Relaxed structures: Cmcm Pd3S(110) on P63/mcm Zr5Si3(10-10)

3 cells of Pd3S(110) on 2 of Zr5Si3(10-10), with [1-1-2] along [1-210]; the film is strained by +3.1% and −0.1% in the plane and −1.1% along its normal. The learned potential PET-MAD placed the film on the substrate, for up to three pairs of terminations. DFT then relaxed up to 6 Å on each side of the interface, with the rest of the substrate held and the rest of the film rigid, and the same atoms of each slab alone.

The interface (54 Pd, 18 S, 24 Si and 40 Zr atoms), relaxed in r2SCAN+rVV10:
136
Lattice="0 7.9853 0 -11.1038 0 0 0 0 38.4" pbc="T T F"
Si -6.938 0.907 6.596
Si -1.386 0.907 6.596
Zr -9.718 1.825 6.598
Zr -4.166 1.825 6.598
Zr -6.945 6.162 6.596
Zr -1.393 6.162 6.596
Si -9.721 7.08 6.593
Si -4.169 7.08 6.593
Zr -6.94 2.984 8.252
Zr -1.388 2.984 8.252
Zr -9.716 5.001 8.252
Zr -4.164 5.001 8.252
Zr -8.328 0.001 8.867
Zr -5.551 0 8.869
Zr -2.776 0.001 8.867
Zr 0.001 0 8.869
Si -9.715 2.439 9.191
Si -4.163 2.439 9.191
Si -6.94 5.546 9.191
Si -1.388 5.546 9.191
Si -6.939 1.565 10.748
Si -1.387 1.565 10.748
Si -9.714 6.419 10.747
Si -4.162 6.419 10.747
Zr -8.328 3.994 11.121
Zr -5.551 3.993 11.121
Zr -2.776 3.994 11.121
Zr 0.001 3.993 11.121
Zr -9.716 1.014 11.674
Zr -4.164 1.014 11.674
Zr -6.94 6.972 11.674
Zr -1.388 6.972 11.674
Zr -6.94 2.027 13.43
Zr -1.388 2.027 13.43
Si -9.716 3.107 13.43
Si -4.164 3.107 13.43
Si -6.94 4.878 13.43
Si -1.388 4.878 13.43
Zr -9.716 5.958 13.43
Zr -4.164 5.958 13.43
Zr -9.733 0.967 15.125
Zr -4.189 0.95 15.118
Zr -6.932 7.04 15.11
Zr -1.394 7.009 15.146
Zr -8.326 4.001 15.681
Zr -5.544 3.967 15.727
Zr -2.781 4.001 15.684
Zr -0.011 3.979 15.748
Si -9.637 6.397 16.141
Si -7.039 1.599 16.171
Si -1.498 1.565 16.201
Si -4.138 6.413 16.201
Si -4.029 2.402 17.427
Si -6.892 5.572 17.409
Si -9.644 2.416 17.468
Si -1.503 5.522 17.48
Zr -11.084 7.923 17.902
Zr -5.576 0.086 17.953
Zr -8.334 7.972 18.136
Zr -2.783 7.975 18.321
Zr -9.691 4.948 18.647
Zr -1.389 2.925 18.736
Zr -4.218 4.994 18.721
Zr -6.975 3.099 18.759
Pd -4.312 2.411 19.69
Pd -7.214 5.861 19.665
Pd -1.138 5.861 19.735
Pd -9.458 2.034 19.782
Pd -0.715 0.58 20.231
S -7.089 1.019 20.428
Pd -4.988 7.66 20.414
Pd -9.679 6.976 20.49
S -11.006 3.85 20.646
S -3.306 6.209 20.772
Pd -5.967 4.122 21.158
Pd -2.668 1.566 21.486
Pd -8.875 4.413 21.586
Pd -3.352 4.235 21.925
Pd -7.317 7.184 21.995
Pd -5.448 1.67 22.157
Pd -10.948 2.017 22.235
Pd -1.72 7.082 22.217
Pd -8.191 1.845 22.492
Pd -0.608 4.654 22.691
Pd -4.696 6.625 22.857
S -7.414 5.213 23.205
S -11.066 0.016 23.349
S -3.712 2.501 23.37
Pd -9.368 6.452 23.758
Pd -5.527 3.947 23.952
Pd -1.839 1.246 24.07
Pd -6.418 0.425 24.334
Pd -9.783 3.4 24.295
Pd -2.675 5.668 24.365
S -8.202 1.831 24.93
S -0.8 4.481 25
S -4.561 7.161 25.046
Pd -3.702 2.571 25.625
Pd -7.403 5.233 25.625
Pd -0.001 7.894 25.625
Pd -6.5 2.6 26.289
Pd -0.951 2.598 26.289
Pd -10.201 5.262 26.289
Pd -4.653 5.26 26.289
Pd -8.354 7.922 26.289
Pd -2.798 7.923 26.289
Pd -9.318 2.638 26.962
Pd -1.915 5.3 26.962
Pd -5.616 7.961 26.962
S -1.071 0.707 27.61
S -4.772 3.369 27.61
S -8.473 6.031 27.61
Pd -2.971 2.045 28.238
Pd -6.672 4.706 28.238
Pd -10.374 7.368 28.238
Pd -7.495 1.333 28.545
Pd -0.093 3.995 28.545
Pd -3.794 6.657 28.545
S -5.689 0.01 29.292
S -9.39 2.672 29.292
S -1.988 5.334 29.292
Pd -1.161 0.737 29.963
Pd -4.862 3.399 29.963
Pd -8.563 6.061 29.963
Pd -9.566 0.779 30.537
Pd -2.164 3.441 30.537
Pd -5.865 6.102 30.537
Pd -3.986 0.808 30.554
Pd -7.687 3.47 30.554
Pd -0.284 6.132 30.554
Pd -6.831 0.82 31.106
Pd -10.532 3.482 31.106
Pd -3.129 6.143 31.106
S -2.199 1.528 31.822
S -5.9 4.189 31.822
S -9.601 6.851 31.822

The strained slab of Cmcm Pd3S(110) alone (54 Pd and 18 S atoms), relaxed in r2SCAN+rVV10:
72
Lattice="0 7.9853 0 -11.1038 0 0 0 0 25.6" pbc="T T F"
Pd -1.146 0.077 6.912
Pd -4.847 2.739 6.912
Pd -8.549 5.401 6.912
S -6.326 0.748 7.118
S -10.027 3.409 7.117
S -2.625 6.071 7.118
Pd -7.755 2.602 7.235
Pd -0.352 5.264 7.236
Pd -4.053 7.926 7.236
Pd -2.531 1.978 8.305
Pd -6.232 4.64 8.305
Pd -9.933 7.302 8.305
Pd -10.897 1.869 8.715
Pd -3.494 4.531 8.715
Pd -7.195 7.193 8.715
Pd -5.496 1.641 9.151
Pd -9.197 4.303 9.151
Pd -1.795 6.965 9.151
Pd -8.308 1.612 9.626
Pd -0.905 4.274 9.626
Pd -4.607 6.935 9.626
S -0.05 0.001 10.184
S -3.751 2.663 10.184
S -7.452 5.325 10.184
Pd -1.854 1.305 10.893
Pd -5.555 3.967 10.893
Pd -9.256 6.629 10.893
Pd -6.476 0.375 11.267
Pd -10.178 3.037 11.267
Pd -2.775 5.699 11.267
S -8.299 1.835 11.906
S -0.896 4.497 11.906
S -4.597 7.159 11.906
Pd -3.761 2.582 12.528
Pd -7.462 5.244 12.528
Pd -0.059 7.905 12.528
Pd -6.559 2.611 13.192
Pd -1.01 2.609 13.192
Pd -10.26 5.273 13.192
Pd -4.712 5.271 13.192
Pd -8.413 7.933 13.192
Pd -2.857 7.934 13.192
Pd -9.377 2.649 13.865
Pd -1.974 5.311 13.865
Pd -5.675 7.972 13.865
S -1.13 0.718 14.513
S -4.831 3.38 14.513
S -8.532 6.042 14.513
Pd -3.03 2.056 15.141
Pd -6.731 4.717 15.141
Pd -10.433 7.379 15.141
Pd -7.554 1.345 15.448
Pd -0.152 4.006 15.448
Pd -3.853 6.668 15.448
S -5.748 0.021 16.195
S -9.449 2.683 16.195
S -2.047 5.345 16.195
Pd -1.22 0.748 16.866
Pd -4.921 3.41 16.866
Pd -8.622 6.072 16.866
Pd -9.625 0.79 17.44
Pd -2.223 3.452 17.44
Pd -5.924 6.113 17.44
Pd -4.045 0.82 17.457
Pd -7.746 3.481 17.457
Pd -0.343 6.143 17.457
Pd -6.89 0.831 18.009
Pd -10.591 3.493 18.009
Pd -3.188 6.154 18.009
S -2.258 1.539 18.726
S -5.959 4.2 18.726
S -9.66 6.862 18.726

The interface (54 Pd, 18 S, 24 Si and 40 Zr atoms), relaxed in r2SCAN+rVV10:
136
Lattice="0 7.9853 0 -11.1038 0 0 0 0 38.4" pbc="T T F"
Si -6.938 0.907 6.547
Si -1.386 0.907 6.547
Zr -9.718 1.825 6.549
Zr -4.166 1.825 6.549
Zr -6.945 6.162 6.548
Zr -1.393 6.162 6.548
Si -9.721 7.08 6.545
Si -4.169 7.08 6.545
Zr -6.94 2.984 8.204
Zr -1.388 2.984 8.204
Zr -9.716 5.001 8.203
Zr -4.164 5.001 8.203
Zr -8.328 0.001 8.818
Zr -5.551 0 8.821
Zr -2.776 0.001 8.818
Zr 0.001 0 8.821
Si -9.715 2.439 9.142
Si -4.163 2.439 9.142
Si -6.94 5.546 9.142
Si -1.388 5.546 9.142
Si -6.939 1.565 10.699
Si -1.387 1.565 10.699
Si -9.714 6.419 10.698
Si -4.162 6.419 10.698
Zr -8.328 3.994 11.072
Zr -5.551 3.993 11.072
Zr -2.776 3.994 11.072
Zr 0.001 3.993 11.072
Zr -9.716 1.014 11.626
Zr -4.164 1.014 11.626
Zr -6.94 6.972 11.626
Zr -1.388 6.972 11.626
Zr -6.94 2.027 13.381
Zr -1.388 2.027 13.381
Si -9.716 3.107 13.381
Si -4.164 3.107 13.381
Si -6.94 4.878 13.381
Si -1.388 4.878 13.381
Zr -9.716 5.958 13.381
Zr -4.164 5.958 13.381
Zr -4.179 0.946 15.05
Zr -9.709 0.973 15.096
Zr -6.966 7.037 15.072
Zr -1.396 7.024 15.072
Zr -5.558 3.985 15.627
Zr -8.326 4.044 15.688
Zr -2.783 3.977 15.662
Zr -0.001 3.992 15.659
Si -1.33 1.582 16.112
Si -9.794 6.426 16.144
Si -4.225 6.407 16.117
Si -6.936 1.585 16.151
Si -9.727 2.422 17.399
Si -4.286 2.395 17.352
Si -1.386 5.545 17.39
Si -6.701 5.611 17.396
Zr -2.774 0.041 17.88
Zr -8.351 7.934 18.01
Zr -5.553 0.01 18.147
Zr -0.024 0.025 18.165
Zr -6.88 3.06 18.643
Zr -4.094 4.971 18.6
Zr -1.408 2.991 18.665
Zr -9.927 4.926 18.675
Pd -7.542 5.711 19.547
Pd -3.976 2.288 19.606
Pd -9.402 1.971 19.653
Pd -1.476 6.001 19.658
S -3.853 7.114 20.012
S -7.037 0.988 20.193
Pd -1.889 0.622 20.467
Pd -9.841 7.119 20.503
S -0.051 3.73 20.703
Pd -5.607 4.323 20.759
Pd -2.765 4.059 21.232
Pd -8.968 4.326 21.434
Pd -7.022 7.112 21.655
Pd -11.007 1.674 21.76
Pd -5.395 1.763 21.756
Pd -0.478 5.505 22.117
Pd -8.226 1.694 22.171
Pd -4.289 7.273 22.246
S -7.327 5.168 22.815
S -3.609 2.63 22.865
S -0.128 7.67 22.87
Pd -2.065 0.966 23.352
Pd -9.198 6.566 23.426
Pd -5.418 3.972 23.483
Pd -10.026 3.216 23.815
Pd -2.736 5.596 23.772
Pd -6.387 0.451 23.915
S -8.254 1.8 24.485
S -0.841 4.434 24.477
S -4.527 7.105 24.511
Pd -3.713 2.527 25.138
Pd -7.415 5.189 25.138
Pd -0.012 7.851 25.138
Pd -6.511 2.556 25.802
Pd -0.963 2.555 25.802
Pd -10.212 5.218 25.802
Pd -4.664 5.216 25.802
Pd -8.366 7.878 25.802
Pd -2.81 7.879 25.802
Pd -9.306 2.582 26.461
Pd -1.903 5.243 26.461
Pd -5.604 7.905 26.461
S -1.091 0.672 27.108
S -4.792 3.333 27.108
S -8.494 5.995 27.108
Pd -3 2.018 27.748
Pd -6.701 4.68 27.748
Pd -10.403 7.342 27.748
Pd -7.483 1.263 28.072
Pd -0.081 3.925 28.072
Pd -3.782 6.587 28.072
S -9.368 2.603 28.789
S -1.966 5.264 28.789
S -5.667 7.926 28.789
Pd -1.182 0.709 29.375
Pd -4.883 3.37 29.375
Pd -8.584 6.032 29.375
Pd -9.477 0.734 30.062
Pd -3.956 0.672 30.07
Pd -7.657 3.334 30.07
Pd -2.075 3.396 30.062
Pd -0.255 5.996 30.07
Pd -5.776 6.058 30.062
Pd -6.732 0.729 30.658
Pd -10.433 3.39 30.658
Pd -3.031 6.052 30.658
S -2.228 1.492 31.458
S -5.929 4.154 31.458
S -9.631 6.816 31.458
Pd -0.423 0.144 31.87
Pd -4.124 2.806 31.87
Pd -7.825 5.467 31.87

The strained slab of Cmcm Pd3S(110) alone (54 Pd and 18 S atoms), relaxed in r2SCAN+rVV10:
72
Lattice="0 7.9853 0 -11.1038 0 0 0 0 25.6" pbc="T T F"
Pd -8.901 2.374 6.702
Pd -1.475 5.065 6.709
Pd -5.206 7.697 6.711
S -7.115 1.014 7.132
S -10.809 3.678 7.13
S -3.408 6.341 7.127
Pd -2.672 1.732 7.953
Pd -6.347 4.425 7.954
Pd -10.104 7.016 7.953
Pd -11.011 1.823 8.523
Pd -3.596 4.487 8.522
Pd -7.323 7.151 8.531
Pd -5.473 1.825 8.565
Pd -9.158 4.469 8.565
Pd -1.781 7.149 8.578
Pd -8.241 1.819 9.226
Pd -0.825 4.49 9.227
Pd -4.547 7.136 9.228
S -3.71 2.592 9.788
S -7.411 5.251 9.792
S -0.011 7.915 9.788
Pd -1.866 1.265 10.54
Pd -5.567 3.921 10.538
Pd -9.274 6.581 10.538
Pd -6.402 0.502 10.848
Pd -10.105 3.159 10.849
Pd -2.706 5.817 10.85
S -8.28 1.851 11.506
S -0.878 4.513 11.507
S -4.579 7.175 11.508
Pd -3.75 2.591 12.142
Pd -7.452 5.252 12.142
Pd -0.049 7.914 12.142
Pd -6.548 2.62 12.806
Pd -1 2.618 12.806
Pd -10.249 5.281 12.806
Pd -4.701 5.28 12.806
Pd -8.402 7.942 12.806
Pd -2.847 7.943 12.806
Pd -9.343 2.645 13.464
Pd -1.94 5.307 13.464
Pd -5.641 7.969 13.464
S -1.128 0.735 14.111
S -4.829 3.397 14.111
S -8.531 6.059 14.111
Pd -3.037 2.082 14.752
Pd -6.738 4.743 14.752
Pd -10.44 7.405 14.752
Pd -7.52 1.327 15.075
Pd -0.117 3.989 15.075
Pd -3.819 6.65 15.075
S -5.704 0.005 15.793
S -9.405 2.666 15.793
S -2.003 5.328 15.793
Pd -1.218 0.772 16.378
Pd -4.92 3.434 16.378
Pd -8.621 6.096 16.378
Pd -3.993 0.736 17.074
Pd -9.514 0.798 17.065
Pd -7.694 3.398 17.074
Pd -2.112 3.459 17.065
Pd -5.813 6.121 17.065
Pd -0.291 6.059 17.074
Pd -6.769 0.792 17.661
Pd -10.47 3.454 17.661
Pd -3.068 6.116 17.661
S -2.265 1.556 18.461
S -5.966 4.218 18.461
S -9.668 6.88 18.461
Pd -0.46 0.207 18.874
Pd -4.161 2.869 18.874
Pd -7.862 5.531 18.874

The interface (54 Pd, 18 S, 24 Si and 40 Zr atoms), relaxed in r2SCAN+rVV10:
136
Lattice="0 7.9853 0 -11.1038 0 0 0 0 38.4" pbc="T T F"
Zr -6.942 2.934 6.619
Zr -1.39 2.934 6.619
Zr -9.718 5.057 6.618
Zr -4.166 5.057 6.618
Zr -8.33 0.003 7.048
Zr -2.778 0.003 7.048
Zr -11.101 0.003 7.05
Zr -5.549 0.003 7.05
Si -9.713 2.45 7.329
Si -4.161 2.45 7.329
Si -6.938 5.539 7.325
Si -1.386 5.539 7.325
Si -6.939 1.529 8.975
Si -1.387 1.529 8.975
Si -9.714 6.458 8.974
Si -4.162 6.458 8.974
Zr -8.328 3.995 9.311
Zr -5.552 3.994 9.313
Zr -2.776 3.995 9.311
Zr 0 3.994 9.313
Zr -9.717 1.022 9.892
Zr -4.165 1.022 9.892
Zr -6.941 6.963 9.891
Zr -1.39 6.963 9.891
Zr -6.94 2.027 11.635
Zr -1.388 2.027 11.635
Si -9.716 3.107 11.635
Si -4.164 3.107 11.635
Si -6.94 4.878 11.635
Si -1.388 4.878 11.635
Zr -9.716 5.958 11.635
Zr -4.164 5.958 11.635
Zr -9.716 1.014 13.39
Zr -4.164 1.014 13.39
Zr -6.94 6.972 13.39
Zr -1.388 6.972 13.39
Zr -8.322 3.994 13.918
Zr -5.547 3.99 13.922
Zr -2.773 3.992 13.918
Zr -0.001 4.005 13.928
Si -1.369 1.544 14.334
Si -6.956 1.551 14.334
Si -9.692 6.45 14.315
Si -4.191 6.449 14.307
Si -9.717 2.4 15.806
Si -4.127 2.443 15.865
Si -1.41 5.523 15.906
Si -6.922 5.589 15.855
Zr -2.806 7.963 16.249
Zr -5.569 0.06 16.338
Zr -0.004 7.929 16.289
Zr -8.32 0.013 16.35
Zr -9.652 4.964 16.706
Zr -4.202 5.028 16.708
Zr -6.898 3.033 16.762
Zr -1.354 2.95 16.789
Si -1.412 0.772 18.455
Zr -9.769 1.969 18.498
Si -9.671 6.932 18.504
Si -4.299 7.089 18.509
Si -6.775 1.142 18.625
Zr -3.986 2.119 18.633
Zr -7.008 5.99 18.607
Zr -1.859 5.698 18.725
Pd -10.435 4.638 19.205
Pd -7.683 3.512 19.444
Pd -4.793 4.563 19.424
Pd -1.259 2.779 19.709
Pd -0.221 7.398 20.016
Pd -8.329 0.149 20.1
Pd -2.965 0.11 20.2
Pd -5.724 2.045 20.681
S -2.759 4.438 20.748
S -10.217 1.78 20.93
S -6.291 6.886 20.855
Pd -8.994 5.531 21.215
Pd -2.911 2.452 21.947
Pd -6.334 4.886 21.889
Pd -0.824 5.132 21.867
Pd -8.357 2.5 22.018
Pd -4.683 7.797 22.16
Pd -10.221 7.908 22.351
Pd -0.194 2.566 22.733
Pd -3.712 5.261 22.662
Pd -7.467 7.784 22.691
S -2.934 0.632 23.323
S -6.633 3.165 23.326
S -10.317 5.877 23.313
Pd -4.795 1.977 23.941
Pd -8.469 4.618 23.905
Pd -1.254 7.124 23.881
Pd -1.977 3.917 24.316
Pd -5.739 6.39 24.307
Pd -9.277 1.353 24.379
S -0.165 2.572 25.037
S -3.852 5.221 25.007
S -7.532 7.884 25.006
Pd -2.998 0.625 25.619
Pd -6.699 3.287 25.619
Pd -10.4 5.948 25.619
Pd -5.796 0.654 26.283
Pd -0.247 0.652 26.283
Pd -9.497 3.316 26.283
Pd -3.949 3.314 26.283
Pd -7.65 5.976 26.283
Pd -2.094 5.977 26.283
Pd -8.614 0.692 26.956
Pd -1.211 3.353 26.956
Pd -4.912 6.015 26.956
S -4.068 1.423 27.604
S -7.77 4.085 27.604
S -0.367 6.747 27.604
Pd -2.267 0.099 28.232
Pd -5.968 2.76 28.232
Pd -9.67 5.422 28.232
Pd -10.493 2.049 28.539
Pd -3.09 4.711 28.539
Pd -6.791 7.373 28.539
S -8.686 0.726 29.286
S -1.284 3.388 29.286
S -4.985 6.049 29.286
Pd -4.158 1.453 29.957
Pd -7.859 4.115 29.957
Pd -0.457 6.777 29.957
Pd -6.983 1.524 30.548
Pd -1.46 1.495 30.531
Pd -10.684 4.186 30.548
Pd -5.161 4.156 30.531
Pd -8.862 6.818 30.531
Pd -3.282 6.848 30.548
Pd -9.828 1.536 31.1
Pd -2.426 4.197 31.1
Pd -6.127 6.859 31.1
S -5.196 2.244 31.817
S -8.897 4.905 31.817
S -1.495 7.567 31.817
